Relaxed structures: Pn-3m SiC2N4(111) on F-43m CdTe(111)A

1 cell of SiC2N4(111) on 4 of CdTe(111)A, with [01-1] along [10-1]; the film is strained by −1.7% and −1.7% in the plane and −0.2% along its normal. The learned potential PET-MAD placed the film on the substrate, for up to three pairs of terminations. DFT then relaxed up to 6 Å on each side of the interface, with the rest of the substrate held and the rest of the film rigid, and the same atoms of each slab alone.

The interface (20 C, 24 Cd, 40 N, 10 Si and 24 Te atoms), relaxed in r2SCAN+rVV10:
118
Lattice="9.2304 0 0 -4.6152 7.9938 0 0 0 53.76" pbc="T T F"
Te 4.694 0.045 7.146
Te 9.175 0.044 7.146
Te 6.935 3.925 7.142
Cd 2.319 0.763 8.35
Cd 6.935 1.339 8.369
Cd -0.489 5.624 8.351
Cd 5.13 5.624 8.356
Te 2.308 1.342 11.105
Te 0.007 5.325 11.108
Te 4.607 5.325 11.108
Te 6.923 1.333 11.186
Cd 0 2.665 12.065
Cd 4.615 2.665 12.065
Cd -2.308 6.662 12.065
Cd 2.308 6.662 12.065
Te 0 2.665 14.891
Te 4.615 2.665 14.891
Te -2.308 6.662 14.891
Te 2.308 6.662 14.891
Cd 0 0 15.833
Cd 4.615 0 15.833
Cd -2.308 3.997 15.833
Cd 2.308 3.997 15.833
Te 0 0 18.66
Te 4.615 0 18.66
Te -2.308 3.997 18.66
Te 2.308 3.997 18.66
Cd 2.308 1.332 19.602
Cd 6.923 1.332 19.602
Cd 0 5.329 19.602
Cd 4.615 5.329 19.602
Te 2.308 1.332 22.428
Te 6.923 1.332 22.428
Te 0 5.329 22.428
Te 4.615 5.329 22.428
Cd 4.62 2.664 23.172
Cd -0.01 2.668 23.338
Cd -2.307 6.643 23.406
Cd 2.306 6.658 23.539
Te 4.912 2.866 25.91
Te 0.049 2.653 26.143
Te -2.317 6.685 26.252
Te 2.172 6.641 26.473
Cd 2.472 3.792 27.003
Cd 9.185 0.014 27.093
Cd 4.451 0.326 27.065
Cd -2.127 4.056 27.272
Te 3.229 1.971 29.106
N -1.989 3.654 29.332
N -0.001 0.101 29.639
C 3.624 7.502 30.094
Si 1.383 0.897 30.39
C 6.794 3.878 30.42
N 2.635 6.9 30.406
N -0.115 6.854 30.976
C -1.238 7.263 31.13
N -2.381 7.673 31.244
N 0.801 2.201 31.333
C 1.065 3.394 31.303
N 1.341 4.564 31.281
Si 1.402 6.249 31.426
N 6.324 4.097 31.535
N 1.815 6.736 32.965
Si 6.382 4.045 33.192
N -1.636 3.003 33.776
N 4.879 3.518 33.794
N -2.525 5.597 33.813
C -0.54 2.711 34.184
C 4.077 2.7 34.168
C -2.837 6.701 34.18
C 1.765 6.706 34.172
N 3.319 1.86 34.58
N 0.561 2.456 34.603
N -3.185 7.776 34.606
Si 1.773 1.372 35.12
N 1.755 6.702 35.378
N 1.785 1.376 36.798
Si 1.77 6.704 37.056
N 6.737 0.299 37.575
N 2.975 5.61 37.572
N 0.234 6.201 37.588
C 1.765 1.376 37.998
C 6.394 1.372 38.006
C -0.538 5.364 37.994
C 4.075 5.376 38.01
N 6.045 2.447 38.432
N -1.297 4.524 38.405
N 5.176 5.121 38.429
Si 6.388 4.036 38.946
N 1.755 1.373 39.204
N 6.4 4.041 40.623
Si 1.77 1.375 40.882
N 2.975 0.281 41.398
N 0.234 0.872 41.414
N 2.122 2.964 41.401
C 4.075 0.047 41.835
C 8.693 0.035 41.819
C 1.779 4.037 41.831
C 6.381 4.041 41.823
N 1.454 5.138 42.184
N 3.262 7.219 42.172
N 0.559 7.744 42.223
Si 1.766 6.69 42.83
N 6.402 4.03 43.035
N 1.774 6.543 44.469
Si 6.133 4.357 44.621
N 0.631 0.35 44.934
N 5.752 5.983 44.934
C -3.684 7.147 44.922
Si 1.43 1.764 45.107
N 3.069 1.782 45.149
C 3.951 2.648 45.174
N 4.858 3.402 45.231
N 0.594 3.157 45.344
C -0.581 3.523 45.389
N -1.672 3.98 45.494
C 2.219 6.998 45.563
N 2.609 7.367 46.619

The slab of F-43m CdTe(111)A alone (24 Cd and 24 Te atoms), relaxed in r2SCAN+rVV10:
48
Lattice="9.2304 0 0 -4.6152 7.9938 0 0 0 35.84" pbc="T T F"
Te 4.694 0.045 6.949
Te 9.175 0.044 6.948
Te 6.935 3.925 6.945
Cd 2.319 0.763 8.153
Cd 6.935 1.339 8.171
Cd -0.489 5.624 8.153
Cd 5.13 5.624 8.159
Te 2.308 1.342 10.908
Te 0.007 5.325 10.91
Te 4.607 5.325 10.911
Te 6.923 1.333 10.989
Cd 0 2.665 11.867
Cd 4.615 2.665 11.867
Cd -2.308 6.662 11.867
Cd 2.308 6.662 11.867
Te 0 2.665 14.694
Te 4.615 2.665 14.694
Te -2.308 6.662 14.694
Te 2.308 6.662 14.694
Cd 0 0 15.636
Cd 4.615 0 15.636
Cd -2.308 3.997 15.636
Cd 2.308 3.997 15.636
Te 0 0 18.462
Te 4.615 0 18.462
Te -2.308 3.997 18.462
Te 2.308 3.997 18.462
Cd 2.308 1.332 19.404
Cd 6.923 1.332 19.404
Cd 0 5.329 19.404
Cd 4.615 5.329 19.404
Te 2.308 1.332 22.23
Te 6.923 1.332 22.23
Te 0 5.329 22.23
Te 4.615 5.329 22.23
Cd -0.002 2.666 23.037
Cd 4.618 2.665 23.042
Cd -2.308 6.659 23.039
Cd 2.309 6.658 23.509
Te 0.024 2.643 25.836
Te 4.596 2.645 25.841
Te -2.319 6.682 25.837
Cd -2.303 3.99 26.078
Te 2.301 6.652 26.535
Cd 0.232 0.13 27.17
Cd 4.36 0.131 27.165
Cd 2.308 3.709 27.165
Te 2.301 1.326 28.895

The strained slab of Pn-3m SiC2N4(111) alone (20 C, 40 N and 10 Si atoms), relaxed in r2SCAN+rVV10:
70
Lattice="9.2304 0 0 -4.6152 7.9938 0 0 0 30.24" pbc="T T F"
N -0.645 3.406 6.992
N 2.547 7.121 7.052
C 3.514 7.794 7.272
N -0.172 0.553 7.473
N -2.246 7.452 7.468
Si 1.429 0.778 7.615
C -1.638 3.674 7.576
N -0.055 6.469 7.625
C -1.116 6.991 7.571
N 2.136 2.209 7.889
C 1.95 3.423 7.916
N 1.982 4.604 7.981
Si 1.548 6.225 8.102
N 6.5 3.976 8.181
N 1.802 6.784 9.644
Si 6.406 4.029 9.833
N 4.875 3.535 10.431
N -2.544 5.613 10.464
N -1.648 3.019 10.566
C 4.096 2.713 10.847
C -0.522 2.725 10.863
C -2.818 6.715 10.859
C 1.784 6.719 10.852
N 3.337 1.874 11.259
N 0.58 2.47 11.282
N -3.167 7.79 11.286
Si 1.792 1.385 11.799
N 1.774 6.715 12.057
N 1.804 1.39 13.477
Si 1.789 6.718 13.736
N 6.755 0.313 14.255
N 2.993 5.624 14.251
N 0.252 6.215 14.267
C 1.784 1.39 14.677
C 6.412 1.386 14.685
C -0.52 5.378 14.673
C 4.094 5.39 14.689
N 6.064 2.461 15.111
N -1.278 4.538 15.084
N 5.195 5.134 15.108
Si 6.407 4.05 15.625
N 1.774 1.386 15.883
N 6.419 4.055 17.302
Si 1.789 1.389 17.561
N 2.993 0.295 18.077
N 0.252 0.886 18.093
N 2.14 2.978 18.08
C 8.711 0.049 18.498
C 4.093 0.061 18.514
C 1.797 4.05 18.51
C 6.399 4.055 18.503
N 1.473 5.151 18.863
N 3.281 7.232 18.851
N 0.577 7.758 18.902
Si 1.785 6.704 19.509
N 6.42 4.044 19.714
N 1.792 6.556 21.148
Si 6.152 4.371 21.3
N 0.65 0.364 21.613
N -3.46 5.997 21.613
C -3.665 7.161 21.601
Si 1.448 1.778 21.786
N 3.087 1.796 21.828
C 3.969 2.661 21.853
N 4.876 3.416 21.91
N 0.612 3.171 22.023
C -0.563 3.537 22.069
N -1.654 3.994 22.173
C 2.237 7.012 22.242
N 2.627 7.381 23.298
